Relaxed surfaces of Cu2NiMn3O8 (P4332)

Miller indices refer to the conventional cell with roughly a = 8.2 Å. A slab's termination, or an adsorbate's site, needn't be the most stable one. Unless it was free, the lattice is the bulk crystal's, which may come from another functional.

A (100) slab with H added as an adsorbate (16 Cu, 1 H, 24 Mn, 8 Ni and 64 O atoms, net moment 57 μB), relaxed in r2SCAN with the first 57 atoms held:
113
Lattice="8.2348 0 0 0 8.2348 0 0 0 30.6553" pbc="T T F"
Cu 6.087 6.197 6.583
O 4.864 4.905 6.687
O 5.29 1.171 6.76
O 6.961 2.983 6.778
O 1.191 5.268 6.809
Mn 7.17 1.131 6.918
Mn 5.082 3.02 6.878
O 3.008 6.95 6.87
O 3.15 3.186 7.042
Mn 2.972 5.139 7
Ni 1.091 7.226 6.973
O 0.825 1.01 7.083
O 7.3 7.428 7.055
Cu 8.165 4.165 7.601
Cu 4.149 8.195 7.632
O 3.13 4.993 8.849
Mn 1.008 1.067 8.915
O 2.92 1.155 8.931
Mn 3.07 3.053 8.908
O 4.944 3.132 8.923
Ni 5.148 5.136 8.946
O 7.323 0.931 9.018
O 1.11 3.003 9.011
Mn 7.231 7.261 8.99
O 0.892 7.402 8.971
O 7.208 5.335 9.057
O 5.3 7.203 9.11
Cu 6.128 2.096 10.03
Cu 2.097 6.211 9.967
O 2.933 3.048 10.818
O 1.076 1.224 10.862
O 7.126 7.108 10.911
Ni 3.094 1.012 10.974
Mn 1.038 3.099 10.954
O 7.354 3.28 11.006
Mn 7.242 5.161 10.977
O 5.345 5.285 10.964
Mn 5.174 7.198 11.01
O 0.944 5.052 11.079
O 3.289 7.214 11.139
O 5.121 0.867 11.186
Cu 4.166 4.067 11.972
Cu 0.059 0.044 12.063
O 1.006 3.223 12.857
O 7.396 5.119 12.898
O 3.234 0.822 13.031
Ni 7.205 3.077 13.046
Mn 1.055 5.133 13.022
O 5.068 7.274 12.963
Mn 5.146 0.987 13.08
O 3.006 5.217 13.133
O 1.224 7.049 13.069
Mn 3.119 7.165 13.053
O 7.061 1.037 13.239
O 5.165 2.883 13.191
Cu 2.011 1.999 14.027
Cu 6.224 6.117 14.128
O 1.174 5.155 14.918
O 5.231 1.099 15.024
O 3.07 6.999 14.965
Mn 7.182 1.018 15.133
O 7.011 2.932 15.087
Mn 5.116 3.046 15.105
O 5.001 4.938 15.125
Mn 3.088 5.103 15.077
Ni 1.034 7.196 15.108
O 3.166 3.155 15.199
O 0.841 1.003 15.262
O 7.232 7.34 15.297
Cu 8.181 4.157 16.092
Cu 4.053 8.199 16.175
O 4.947 3.093 17.024
O 3.11 4.987 16.971
O 7.291 0.935 17.08
Mn 0.994 1.048 17.186
O 2.889 1.17 17.207
Mn 3.059 3.085 17.152
Ni 5.14 5.125 17.171
Mn 7.213 7.221 17.192
O 0.884 7.394 17.151
O 1.103 2.995 17.258
O 7.161 5.341 17.292
O 5.291 7.174 17.325
Cu 2.108 6.216 18.147
Cu 6.128 2.082 18.217
O 1.026 1.221 19.107
O 2.927 3.09 19.056
O 7.123 7.126 19.133
Ni 3.096 1.01 19.231
Mn 0.994 3.151 19.181
O 7.326 3.291 19.209
O 0.897 5.051 19.163
Mn 7.217 5.191 19.227
O 5.315 5.284 19.206
Mn 5.165 7.184 19.18
O 5.11 0.848 19.325
O 3.311 7.237 19.27
Cu 0.096 0.107 20.55
Cu 4.015 4.021 20.507
O 0.925 3.308 21.123
O 7.349 5.18 21.099
Mn 5.295 1.093 21.246
Ni 7.137 3.146 21.219
O 5.156 7.216 21.202
Mn 1.024 5.245 21.28
Mn 3.095 7.098 21.327
O 7.081 1.188 21.426
O 5.217 2.888 21.385
O 2.904 5.264 21.45
O 1.237 7.102 21.43
O 3.387 0.75 21.466
H 5.826 6.562 21.488
Cu 2.144 2.05 21.575

A (100) slab with CH3 added as an adsorbate (1 C, 16 Cu, 3 H, 24 Mn, 8 Ni and 64 O atoms, net moment 57 μB), relaxed in r2SCAN with the first 57 atoms held:
116
Lattice="8.2348 0 0 0 8.2348 0 0 0 30.6553" pbc="T T F"
Cu 6.087 6.197 6.583
O 4.864 4.905 6.687
O 5.29 1.171 6.76
O 6.961 2.983 6.778
O 1.191 5.268 6.809
Mn 7.17 1.131 6.918
Mn 5.082 3.02 6.878
O 3.008 6.95 6.87
O 3.15 3.186 7.042
Mn 2.972 5.139 7
Ni 1.091 7.226 6.973
O 0.825 1.01 7.083
O 7.3 7.428 7.055
Cu 8.165 4.165 7.601
Cu 4.149 8.195 7.632
O 3.13 4.993 8.849
Mn 1.008 1.067 8.915
O 2.92 1.155 8.931
Mn 3.07 3.053 8.908
O 4.944 3.132 8.923
Ni 5.148 5.136 8.946
O 7.323 0.931 9.018
O 1.11 3.003 9.011
Mn 7.231 7.261 8.99
O 0.892 7.402 8.971
O 7.208 5.335 9.057
O 5.3 7.203 9.11
Cu 6.128 2.096 10.03
Cu 2.097 6.211 9.967
O 2.933 3.048 10.818
O 1.076 1.224 10.862
O 7.126 7.108 10.911
Ni 3.094 1.012 10.974
Mn 1.038 3.099 10.954
O 7.354 3.28 11.006
Mn 7.242 5.161 10.977
O 5.345 5.285 10.964
Mn 5.174 7.198 11.01
O 0.944 5.052 11.079
O 3.289 7.214 11.139
O 5.121 0.867 11.186
Cu 4.166 4.067 11.972
Cu 0.059 0.044 12.063
O 1.006 3.223 12.857
O 7.396 5.119 12.898
O 3.234 0.822 13.031
Ni 7.205 3.077 13.046
Mn 1.055 5.133 13.022
O 5.068 7.274 12.963
Mn 5.146 0.987 13.08
O 3.006 5.217 13.133
O 1.224 7.049 13.069
Mn 3.119 7.165 13.053
O 7.061 1.037 13.239
O 5.165 2.883 13.191
Cu 2.011 1.999 14.027
Cu 6.224 6.117 14.128
O 1.175 5.156 14.917
O 5.23 1.099 15.025
O 3.072 7 14.967
Mn 7.181 1.018 15.133
O 7.011 2.931 15.087
Mn 5.116 3.047 15.105
O 5.001 4.939 15.127
Mn 3.088 5.103 15.076
Ni 1.032 7.196 15.108
O 3.167 3.156 15.194
O 0.839 1 15.258
O 7.227 7.341 15.3
Cu 8.176 4.162 16.088
Cu 4.063 8.189 16.185
O 4.946 3.094 17.023
O 3.11 4.988 16.969
O 7.289 0.936 17.079
Mn 3.058 3.084 17.146
Mn 0.993 1.047 17.18
O 2.889 1.169 17.202
O 1.105 2.993 17.241
Ni 5.136 5.128 17.176
Mn 7.21 7.224 17.196
O 0.882 7.394 17.151
O 7.149 5.345 17.283
O 5.285 7.179 17.351
Cu 2.126 6.23 18.144
Cu 6.112 2.066 18.216
O 2.925 3.094 19.046
O 1.022 1.224 19.097
O 0.903 5.051 19.131
O 7.125 7.123 19.145
Ni 3.085 1.023 19.231
Mn 0.994 3.151 19.16
O 7.327 3.284 19.181
Mn 7.225 5.179 19.216
O 5.311 5.279 19.222
Mn 5.176 7.17 19.221
O 3.309 7.248 19.293
O 5.098 0.849 19.354
Cu 0.024 0.1 20.524
Cu 4.029 4.096 20.481
O 0.911 3.325 21.098
O 7.387 5.132 21.053
Mn 5.233 1.143 21.243
Ni 7.133 3.138 21.195
Mn 1.028 5.25 21.248
Mn 3.028 7.166 21.315
O 5.061 7.306 21.329
O 7.024 1.19 21.428
O 5.203 2.934 21.368
O 2.901 5.32 21.441
O 1.178 7.114 21.419
O 3.332 0.81 21.488
Cu 2.11 2.094 21.583
H 5.473 5.642 22.5
C 5.629 6.718 22.511
H 6.693 6.935 22.554
H 5.126 7.16 23.378

A (100) slab (16 Cu, 24 Mn, 8 Ni and 64 O atoms, net moment 56 μB), relaxed in r2SCAN with the first 57 atoms held:
112
Lattice="8.2348 0 0 0 8.2348 0 0 0 30.6553" pbc="T T F"
Cu 6.087 6.197 6.583
O 4.864 4.905 6.687
O 5.29 1.171 6.76
O 6.961 2.983 6.778
O 1.191 5.268 6.809
Mn 7.17 1.131 6.918
Mn 5.082 3.02 6.878
O 3.008 6.95 6.87
O 3.15 3.186 7.042
Mn 2.972 5.139 7
Ni 1.091 7.226 6.973
O 0.825 1.01 7.083
O 7.3 7.428 7.055
Cu 8.165 4.165 7.601
Cu 4.149 8.195 7.632
O 3.13 4.993 8.849
Mn 1.008 1.067 8.915
O 2.92 1.155 8.931
Mn 3.07 3.053 8.908
O 4.944 3.132 8.923
Ni 5.148 5.136 8.946
O 7.323 0.931 9.018
O 1.11 3.003 9.011
Mn 7.231 7.261 8.99
O 0.892 7.402 8.971
O 7.208 5.335 9.057
O 5.3 7.203 9.11
Cu 6.128 2.096 10.03
Cu 2.097 6.211 9.967
O 2.933 3.048 10.818
O 1.076 1.224 10.862
O 7.126 7.108 10.911
Ni 3.094 1.012 10.974
Mn 1.038 3.099 10.954
O 7.354 3.28 11.006
Mn 7.242 5.161 10.977
O 5.345 5.285 10.964
Mn 5.174 7.198 11.01
O 0.944 5.052 11.079
O 3.289 7.214 11.139
O 5.121 0.867 11.186
Cu 4.166 4.067 11.972
Cu 0.059 0.044 12.063
O 1.006 3.223 12.857
O 7.396 5.119 12.898
O 3.234 0.822 13.031
Ni 7.205 3.077 13.046
Mn 1.055 5.133 13.022
O 5.068 7.274 12.963
Mn 5.146 0.987 13.08
O 3.006 5.217 13.133
O 1.224 7.049 13.069
Mn 3.119 7.165 13.053
O 7.061 1.037 13.239
O 5.165 2.883 13.191
Cu 2.011 1.999 14.027
Cu 6.224 6.117 14.128
O 1.174 5.154 14.917
O 5.229 1.1 15.022
O 3.07 7 14.965
Mn 7.18 1.015 15.133
O 7.011 2.932 15.085
Mn 5.115 3.048 15.102
O 5 4.94 15.123
Mn 3.089 5.104 15.075
Ni 1.03 7.195 15.109
O 3.167 3.157 15.192
O 0.838 1.002 15.257
O 7.229 7.341 15.297
Cu 8.176 4.161 16.092
Cu 4.069 8.184 16.183
O 4.946 3.097 17.015
O 3.114 4.984 16.969
O 7.291 0.935 17.076
Mn 3.06 3.08 17.146
O 0.882 7.398 17.148
Mn 0.992 1.045 17.179
O 2.889 1.168 17.189
O 1.108 2.991 17.245
Ni 5.141 5.13 17.179
Mn 7.197 7.217 17.201
O 7.158 5.341 17.292
O 5.303 7.166 17.336
Cu 2.104 6.211 18.125
Cu 6.138 2.096 18.188
O 2.934 3.085 19.045
O 1.026 1.218 19.1
O 0.91 5.048 19.136
O 7.126 7.12 19.141
Ni 3.087 1.016 19.208
Mn 1.003 3.144 19.167
O 7.34 3.285 19.186
Mn 7.226 5.187 19.239
O 5.315 5.273 19.22
O 3.292 7.246 19.225
Mn 5.165 7.17 19.246
O 5.107 0.873 19.3
Cu 4.08 4.077 20.519
Cu 0.071 0.054 20.556
O 0.929 3.315 21.103
O 7.406 5.132 21.071
O 5.085 7.303 21.114
Mn 5.261 1.022 21.151
Ni 7.138 3.115 21.183
Mn 1.062 5.25 21.238
O 7.042 1.153 21.343
O 5.222 2.831 21.285
Mn 3.152 7.136 21.275
O 3.363 0.792 21.435
O 2.941 5.289 21.394
O 1.272 7.103 21.375
Cu 2.145 2.087 21.571
